Relaxed surfaces of ZnBe3Se4 (Pmn21)

Miller indices refer to the conventional cell with roughly a = 7.5 Å, b = 6.5 Å, c = 6.1 Å. A slab's termination, or an adsorbate's site, needn't be the most stable one. Unless it was free, the lattice is the bulk crystal's, which may come from another functional.

A (100) slab (12 Be, 16 Se and 4 Zn atoms), relaxed in r2SCAN+rVV10 with the first 16 atoms held:
32
Lattice="6.1264 0 0 0 6.4277 0 0 0 27.0559" pbc="T T F"
Se 0.62 1.032 10.688
Zn 3.046 1.058 10.688
Se 3.885 5.207 10.688
Be -0.001 5.306 10.688
Se 0.824 4.228 12.442
Be 0.002 2.159 12.542
Be 3.065 4.269 12.55
Se 3.887 2.2 12.651
Be 3.063 1.122 14.405
Se 0.822 1.221 14.405
Se 3.683 5.396 14.405
Zn 6.11 5.37 14.405
Se 3.887 2.2 16.159
Be 0.002 2.159 16.268
Be 3.065 4.269 16.26
Se 0.824 4.228 16.368
Se 0.81 1.312 6.888
Se 3.601 5.325 6.894
Be 2.814 0.814 7.414
Zn 5.872 5.699 7.364
Se 3.885 2.207 8.685
Be 0.022 2.137 8.785
Be 3.062 4.295 8.784
Se 0.814 4.223 8.923
Se 0.632 1.024 18.118
Se 3.891 5.221 18.114
Zn 3.081 1.102 18.211
Be 0.03 5.262 18.195
Be 5.901 2.457 19.541
Be 2.884 3.909 19.534
Se 0.821 4.271 20.015
Se 3.893 2.163 20.232

A (110) slab (18 Be, 24 Se and 6 Zn atoms), relaxed in r2SCAN+rVV10:
48
Lattice="6.1264 0 0 0 9.8283 0 0 0 27.9433" pbc="T T F"
Se 3.896 9.007 6.891
Se 0.85 7.03 7.259
Be 5.912 8.854 7.546
Be 2.868 7.412 7.861
Se 3.897 3.003 8.097
Zn 3.169 0.758 8.587
Se 0.678 0.656 8.707
Be 5.858 2.618 8.769
Zn 0.023 6.342 9.416
Se 3.71 6.319 9.564
Be 3.117 4.127 9.823
Se 0.847 4.091 9.908
Be 0.027 9.81 10.799
Se 3.908 9.79 10.82
Se 0.846 7.783 11.24
Be 3.093 7.755 11.191
Se 3.91 3.403 11.809
Be 0.025 3.476 11.907
Se 0.853 1.441 12.258
Be 3.1 1.381 12.332
Se 3.916 7.132 13.147
Be 0.029 7.011 13.17
Se 0.648 4.875 13.536
Zn 3.076 4.893 13.533
Zn 0.012 0.703 14.41
Se 3.712 0.721 14.408
Se 0.853 8.292 14.797
Be 3.092 8.413 14.773
Be 0.037 4.215 15.611
Se 3.917 4.154 15.685
Be 3.088 2.12 16.036
Se 0.846 2.192 16.134
Se 3.909 7.64 16.703
Be 0.03 7.669 16.752
Se 0.845 5.633 17.124
Be 3.091 5.613 17.144
Se 3.91 1.505 18.036
Be 0.054 1.469 18.12
Se 0.647 9.104 18.38
Zn 3.086 9.082 18.527
Be 2.794 2.977 19.174
Se 3.741 4.939 19.236
Zn 0.105 4.838 19.357
Se 0.834 2.592 19.846
Be 5.931 8.011 20.083
Be 2.849 6.57 20.398
Se 3.914 8.393 20.684
Se 0.833 6.417 21.053

A (010) slab (12 Be, 16 Se and 4 Zn atoms), relaxed in r2SCAN+rVV10:
32
Lattice="6.1264 0 0 0 7.435 0 0 0 24.7675" pbc="T T F"
Se 0.802 1.756 6.851
Se 0.802 5.679 6.851
Be 2.784 1.834 7.511
Be 2.784 5.601 7.511
Se 3.914 0 7.895
Be 0.107 0 7.976
Zn 0.103 3.718 8.035
Se 3.736 3.718 8.135
Se 0.651 0 10.192
Zn 3.078 0 10.241
Be 3.091 3.718 10.322
Se 0.855 3.718 10.382
Be 0.05 1.856 11.318
Be 0.05 5.579 11.318
Se 3.93 1.961 11.37
Se 3.93 5.474 11.37
Se 0.866 1.757 13.398
Se 0.866 5.678 13.398
Be 3.113 1.862 13.45
Be 3.113 5.573 13.45
Be 0.027 0 14.445
Se 3.918 0 14.385
Zn 0.014 3.718 14.526
Se 3.715 3.718 14.575
Se 0.672 0 16.633
Zn 3.166 0 16.732
Be 3.17 3.718 16.791
Se 0.851 3.718 16.873
Be 5.847 1.883 17.257
Be 5.847 5.552 17.257
Se 3.865 1.962 17.917
Se 3.865 5.473 17.917

A (120) slab (24 Be, 32 Se and 8 Zn atoms), relaxed in r2SCAN+rVV10:
64
Lattice="6.1264 0 0 0 16.1999 0 0 0 25.1557" pbc="T T F"
Se 0.84 1.244 6.956
Se 3.911 3.424 7.13
Be 2.886 1.587 7.461
Se 0.85 7.533 7.497
Be 5.966 3.017 7.612
Se 3.649 9.894 7.867
Be 2.851 7.919 8.124
Se 0.549 13.984 8.243
Zn 5.926 9.481 8.282
Se 3.94 0.113 8.647
Be 0.106 16.132 8.612
Zn 2.781 14.237 8.818
Be 3.118 4.245 9.031
Se 0.859 4.344 9.002
Se 3.917 6.345 9.201
Be 0.054 6.419 9.232
Be 3.102 10.655 9.875
Se 0.856 10.751 10.015
Be 0.044 12.866 10.082
Se 3.922 12.705 10.232
Se 0.869 0.73 10.599
Be 3.113 0.861 10.621
Zn 0.038 2.994 10.868
Se 3.731 3.013 10.865
Se 0.66 7.239 11.272
Zn 3.092 7.237 11.335
Be 0.046 9.396 11.618
Se 3.925 9.5 11.603
Se 0.865 13.718 12.001
Be 3.107 13.616 12.114
Se 3.937 15.708 12.208
Be 0.058 15.759 12.301
Se 0.874 3.905 12.947
Be 3.122 3.853 12.855
Be 0.044 5.996 13.042
Se 3.928 5.894 13.155
Be 3.109 10.217 13.538
Se 0.862 10.112 13.553
Zn 0.029 12.376 13.821
Se 3.723 12.374 13.884
Se 0.668 0.4 14.291
Zn 3.101 0.419 14.287
Be 0.05 2.551 14.535
Se 3.932 2.682 14.556
Se 0.859 6.907 14.924
Be 3.107 6.746 15.074
Se 3.919 8.861 15.141
Be 0.039 8.957 15.28
Be 3.117 13.193 15.924
Se 0.854 13.267 15.954
Be 0.055 15.368 16.125
Se 3.922 15.268 16.154
Zn 5.844 5.375 16.338
Se 0.877 3.3 16.508
Be 3.169 3.48 16.544
Se 3.612 5.628 16.912
Zn 2.863 10.131 16.874
Be 5.915 11.693 17.032
Se 0.586 9.718 17.289
Be 2.903 0.395 17.543
Be 5.949 1.825 17.695
Se 3.913 12.08 17.658
Se 0.848 16.188 18.025
Se 3.903 2.169 18.2
